Relaxed structures: amorphous Al38Zn34Sn28 oxide

A learned potential made each cell by melting and quenching, and DFT then relaxed it at 0 K.

A cell of the glass, with its volume free (Al16O62Sn12Zn14), relaxed in r2SCAN+rVV10:
104
Lattice="10.7081 0 0 0 10.7081 0 0 0 10.7081" pbc="T T T"
O 3.894 0.852 0.13
O 6.421 9.592 0.051
Al 8.212 10.4 0.205
O 1.697 2.664 0.353
Al 0.787 6.303 0.42
O 3.797 8.259 0.442
O 9.528 2.511 0.64
O 6.488 3.944 0.56
O 0.818 8.117 0.71
Zn 8.633 4.255 0.814
Al 5.455 0.449 0.96
O 7.171 1.016 0.966
O 3.769 3.69 0.971
O 9.967 5.651 1.004
Sn 5.551 8.125 1.307
Al 3.084 1.999 1.363
O 9.315 10.271 1.659
Al 5.314 3.55 1.788
Zn 0.596 9.929 1.768
O 1.788 5.868 1.87
Zn 2.612 7.672 2.004
O 4.993 1.832 2.1
Zn 8.964 1.511 2.266
O 5.205 10.04 2.422
O 7.039 7.599 2.544
O 2.23 1.264 2.744
O 8.204 4.656 2.729
Al 9.586 5.702 2.73
O 4.469 7.163 2.762
Zn 8.566 8.841 2.755
O 1.902 9.201 3.03
O 9.728 7.381 3.239
O 5.553 4.135 3.421
Al 1.669 5.173 3.478
O 10.341 1.772 3.569
O 7.413 2.144 3.713
Sn 6.097 0.661 3.813
O 2.323 3.598 3.937
O 7.722 10.174 3.949
O 10.657 4.927 3.962
Sn 2.996 10.533 3.994
Al 7.336 3.963 4.115
Sn 5.875 6.809 4.109
Al 1.192 2.135 4.284
O 1.757 6.692 4.402
Zn 4.137 3.209 4.477
O 4.351 1.211 4.587
Zn 9.146 1.889 5.021
O 6.942 5.457 5.035
Sn 10.665 7.398 4.999
O 1.64 0.594 5.269
O 9.937 9.231 5.346
O 4.365 6.285 5.352
O 8.533 3.654 5.475
O 3.795 9.306 5.479
Zn 2.958 7.588 5.641
O 6.983 7.876 5.598
Al 10.069 4.447 5.7
O 0.499 2.952 5.863
O 9.367 6.157 5.884
Sn 8.025 9.626 5.857
O 6.172 0.024 6.001
O 4.695 3.346 6.374
Zn 0.856 9.957 6.415
Al 7.597 6.355 6.451
O 8.781 0.923 6.599
O 1.141 7.795 6.642
Al 4.788 9.911 6.839
O 2.323 4.688 6.961
Sn 4.311 5.237 7.035
Al 1.104 3.281 7.535
O 10.664 4.757 7.561
O 6.231 5.561 7.581
Zn 7.049 0.905 7.655
O 3.912 0.42 7.8
O 7.748 9.75 7.812
O 3.396 6.834 7.901
Sn 4.364 2.315 8.048
Sn 1.469 6.231 8.008
O 8.175 7.032 8.011
O 10.574 10.099 8.016
Al 9.684 0.86 8.13
O 5.294 8.775 8.126
O 0.033 2.196 8.639
O 2.51 2.743 8.648
Zn 9.353 5.678 8.744
O 6.205 2.162 8.755
O 2.097 9.088 8.944
O 4.412 4.311 9.103
Sn 7.109 8.358 9.055
O 0.067 6.959 9.274
Zn 3.794 8.16 9.255
O 8.605 0.791 9.509
O 8.189 4.363 9.483
Zn 2.725 0.02 9.603
Sn 6.296 5.02 9.551
Sn 0.185 8.998 9.679
O 1.809 5.338 9.91
Zn 7.639 2.369 10.205
Al 2.777 3.889 10.191
O 8.842 8.872 10.162
O 6.263 6.906 10.313
Al 0.232 1.918 10.457
O 0.701 0.167 10.634

A cell of the glass, with its volume free (Al16O62Sn12Zn14), relaxed in r2SCAN+rVV10:
104
Lattice="10.7352 0 0 0 10.7352 0 0 0 10.7352" pbc="T T T"
Al 5.148 3.129 0.06
O 6.896 3.023 0.492
O 2.103 0.267 0.62
O 3.828 4.289 0.577
O 2.829 6.807 0.669
Zn 4.089 0.569 0.81
Al 1.854 8.245 0.803
Zn 9.66 1.446 0.927
O 7.629 5.758 0.931
O 10.051 3.305 0.982
O 8.867 8.755 1.015
O 0.313 7.358 1.075
Zn 9.154 6.763 1.238
O 5.454 7.093 1.237
Al 5.929 8.821 1.357
O 7.978 0.82 1.634
O 4.836 2.201 1.672
O 4.402 9.612 1.673
Al 6.683 2.164 2.122
Al 1.568 0.921 2.156
O 1.636 2.716 2.197
Zn 3.819 7.161 2.446
Sn 3.353 3.826 2.472
Zn 6.447 5.596 2.497
O 10.659 0.428 2.578
O 2.078 8.38 2.623
Sn 8.848 9.915 2.632
Sn 0.025 3.9 2.763
O 6.947 9.13 2.755
O 1.609 5.162 2.994
O 9.75 5.678 2.999
O 6.607 3.74 3.056
Sn 0.638 7.006 3.132
O 4.363 5.431 3.158
O 2.819 0.658 3.313
Zn 3.463 9.588 3.521
O 9.863 8.364 3.554
O 6.463 1.401 3.788
O 9.91 2.72 4.116
O 3.822 3.019 4.219
O 6.896 6.347 4.245
Zn 6.373 8.124 4.328
O 4.32 7.95 4.394
O 8.82 10.502 4.541
Zn 10.62 0.84 4.736
Sn 5.83 3.138 4.819
Zn 8.613 6.004 4.823
Al 7.186 0.336 4.928
Al 3.213 1.433 4.914
Zn 4.123 6.062 5.001
O 0.669 7.26 5.171
Al 10.08 8.58 5.321
O 6.286 9.655 5.488
O 1.557 1.87 5.569
O 3.156 10.483 5.574
Al 9.301 3.313 5.663
O 7.593 3.746 5.714
O 9.959 4.946 5.772
O 0.346 9.903 5.85
O 4.827 1.687 5.947
O 2.576 5.301 6.026
O 8.9 7.639 6.248
Zn 4.515 9.23 6.208
O 5.05 4.695 6.296
O 7.548 1.105 6.429
Sn 0.777 5.835 6.617
Al 1.906 9.881 6.651
O 9.852 2.205 6.95
O 2.902 8.505 7.135
Al 3.551 4.639 7.342
Zn 6.696 4.581 7.309
Zn 7.12 10.102 7.272
Sn 1.248 2.215 7.502
O 3.246 2.936 7.75
Al 8.143 7.374 7.833
Al 8.21 1.904 7.924
O 6.652 8.286 7.936
Sn 4.895 1.664 7.962
O 0.83 4.216 7.955
O 5.09 10.39 8.017
O 1.665 0.226 8.066
O 6.571 2.75 8.155
O 0.96 7.043 8.154
O 7.825 5.712 8.315
O 3.345 5.853 8.624
Al 2.633 7.648 8.63
O 8.004 0.338 8.766
O 9.13 8.227 9.025
Al 5.526 9.033 9.063
O 8.867 3.116 9.202
O 0.982 2.098 9.535
O 4.24 7.989 9.49
O 5.676 4.694 9.71
Zn 10.645 7.256 9.747
Al 1.204 0.042 9.826
Sn 10.69 3.77 9.778
O 4.549 1.7 9.914
O 1.648 8.862 9.874
Sn 7.727 4.567 10.116
Sn 8.529 9.783 10.114
O 9.853 5.494 10.171
O 10.246 0.065 10.397
Sn 4.396 6.108 10.415
O 6.495 9.403 10.496

A cell of the glass, with its volume free (Al14O57Sn11Zn14), relaxed in r2SCAN+rVV10:
96
Lattice="10.4497 0 0 0 10.4497 0 0 0 10.4497" pbc="T T T"
O 4.389 5.24 0.109
O 0.352 6.311 0.067
O 2.759 0.174 0.278
Sn 9.928 2.22 0.424
O 5.435 1.645 0.643
O 4.964 9.404 0.572
O 7.981 1.715 0.744
Zn 6.78 8.448 0.7
Al 9.524 7.63 0.772
O 6.688 4.277 0.99
Zn 8.415 5.226 0.951
Zn 1.026 10.074 1.008
Al 1.738 6.866 1.069
O 9.83 3.991 1.284
Al 6.664 2.572 1.559
Al 5.407 5.419 1.552
O 0.886 8.273 1.739
Sn 4.19 0.427 1.781
O 8.56 8.878 1.846
O 0.185 1.143 2.025
O 6.028 7.016 1.966
O 1.848 5.614 2.296
O 9.31 6.553 2.306
Zn 9.116 0.091 2.747
O 3.566 2.063 2.783
Zn 0.073 5.015 2.782
O 4.678 4.638 2.897
O 3.454 7.651 3.022
O 2.572 10.189 3.079
Zn 1.726 1.664 3.218
O 6.218 2.504 3.199
O 5.394 9.999 3.316
Al 8.947 7.866 3.469
Sn 5.482 8.021 3.613
Sn 3.22 5.67 3.813
Sn 1.647 8.509 3.791
O 10.182 9.202 3.925
Al 4.645 3.042 4.045
O 9.484 4.217 4.137
O 8.462 1.123 4.28
Zn 6.544 0.969 4.359
O 7.392 8.301 4.377
O 3.019 3.846 4.65
Al 9.398 2.562 4.718
O 0.605 1.879 4.803
O 4.976 6.511 4.797
Zn 3.665 10.444 4.845
O 1.935 6.761 4.959
O 9.488 7.035 5.042
O 4.799 1.427 5.183
O 1.845 9.687 5.533
Zn 10.448 0.014 5.671
O 5.503 3.656 5.656
Zn 1.849 2.995 5.99
Sn 9.409 5.217 5.966
Al 8.164 7.889 6.015
O 4.229 8.962 6.14
O 7.535 6.003 6.156
O 8.885 3.201 6.324
O 0.863 4.683 6.338
Sn 5.639 5.43 6.354
Al 1.949 6.019 6.675
O 9.275 9.229 6.719
Al 2.597 8.937 6.934
Zn 4.863 2.126 7.038
O 3.698 5.798 7.006
O 6.935 8.204 7.269
O 0.241 1.245 7.442
O 1.54 7.622 7.42
O 2.906 2.277 7.464
Al 5.431 9.04 7.453
Al 9.305 2.349 7.765
O 9.52 6.245 7.838
O 5.32 0.213 8.073
O 8.156 1.103 8.176
O 5.889 5.707 8.377
O 2.552 9.882 8.415
O 6.028 2.697 8.538
Zn 7.663 6.675 8.519
O 1.838 5.59 8.64
O 4.479 8.148 8.649
Sn 9.158 9.855 8.616
Sn 1.82 1.271 8.807
Al 0.451 6.964 8.753
Sn 3.787 6.294 8.994
O 9.543 3.352 9.156
Sn 6.539 0.977 9.46
Zn 5.781 4.15 9.589
O 10.103 8.376 9.571
Zn 0.725 4.406 9.688
O 7.476 9.644 9.749
O 0.007 0.447 9.89
Al 3.577 9.188 9.86
O 1.457 2.669 10.208
O 2.808 7.59 10.35
O 8.011 6.874 10.42

A cell of the glass, with its volume free (Al16O62Sn12Zn14), relaxed in r2SCAN+rVV10:
104
Lattice="10.6659 0 0 0 10.6659 0 0 0 10.6659" pbc="T T T"
Sn 4.133 0.586 0.125
O 2.428 4.44 0.241
Sn 1.348 9.196 0.348
Al 0.757 3.782 0.399
O 8.351 7.043 0.401
O 2.611 1.687 0.72
O 5.395 2.083 0.673
Zn 7.496 5.314 0.747
Al 9.55 0.246 0.826
Sn 4.314 3.89 0.781
Al 2.63 6.266 0.755
Al 10.106 6.581 0.882
O 5.742 7.811 0.914
O 3.061 8.119 1.111
O 8.071 3.442 1.23
Sn 7.519 8.635 1.432
O 4.167 5.763 1.495
O 9.463 9.197 1.65
O 1.16 6.363 1.737
O 7.034 10.545 1.687
O 0.674 3.096 2.018
O 4.33 10.456 2.055
Al 2.251 2.268 2.297
O 1.511 9.539 2.345
Al 5.377 6.778 2.392
O 10.04 0.772 2.464
O 6.573 5.454 2.466
O 3.624 3.325 2.614
O 9.539 6.291 2.616
Al 5.83 0.495 2.834
Al 3.277 9.084 2.795
Zn 7.396 3.487 3.028
O 6.875 7.957 3.223
Al 10.597 2.135 3.445
O 4.177 7.602 3.446
O 5.876 2.235 3.467
Sn 10.485 9.679 3.493
O 1.732 1.459 3.718
Sn 0.586 6.144 3.687
Zn 7.982 6.351 3.803
O 8.875 2.422 4.123
Al 4.6 3.327 4.077
O 0.593 8.012 4.429
O 3.184 9.804 4.427
O 6.346 10.481 4.352
O 2.186 5.202 4.462
O 0.332 3.328 4.696
O 7.814 4.614 4.7
O 8.756 9.717 4.726
O 5.11 4.879 4.772
Al 7.033 8.884 4.813
Zn 7.735 1.041 4.858
Zn 3.74 6.308 4.857
O 0.315 0.049 5.235
Al 9.39 3.915 5.198
O 10.151 5.576 5.256
O 3.552 2.831 5.411
Sn 2.367 0.616 5.523
O 7.837 7.45 5.62
Al 6.5 4.705 5.842
Sn 1.798 3.776 5.931
Zn 4.001 8.828 5.884
O 5.815 8.618 6.155
Al 9.615 10.18 6.285
O 6.521 3.013 6.441
Zn 9.507 6.974 6.396
Zn 1.337 8.252 6.368
O 4.39 0.681 6.497
O 2.957 7.116 6.46
O 8.466 0.77 6.852
O 1.637 1.961 6.89
O 9.309 3.409 6.865
O 2.385 9.775 6.96
O 10.257 8.755 7.13
O 6.696 5.771 7.165
Al 6.718 7.581 7.288
Sn 4.758 2.403 7.395
Al 7.926 2.401 7.503
O 1.24 4.779 7.556
O 4.157 4.255 7.856
Zn 2.822 5.877 8.01
Zn 3.829 10.346 8.09
O 9.43 6.21 8.16
O 7.766 8.684 8.304
O 6.474 1.669 8.57
Sn 10.033 4.4 8.57
O 5.396 7.313 8.595
Zn 5.596 5.349 8.677
Zn 1.696 1.809 8.865
Zn 7.211 10.414 8.851
O 3.639 1.567 8.98
O 8.251 3.418 9.001
Zn 9.459 7.983 8.966
O 0.37 2.898 9.583
O 3.002 6.735 9.717
O 5.346 10.005 9.658
O 2.925 9.743 9.866
Sn 4.433 8.152 10.085
O 8.327 0.743 10.299
O 5.938 4.395 10.321
O 0.278 0.06 10.438
Sn 7.226 2.449 10.414
O 0.175 7.761 10.353
O 10.277 5.055 10.627
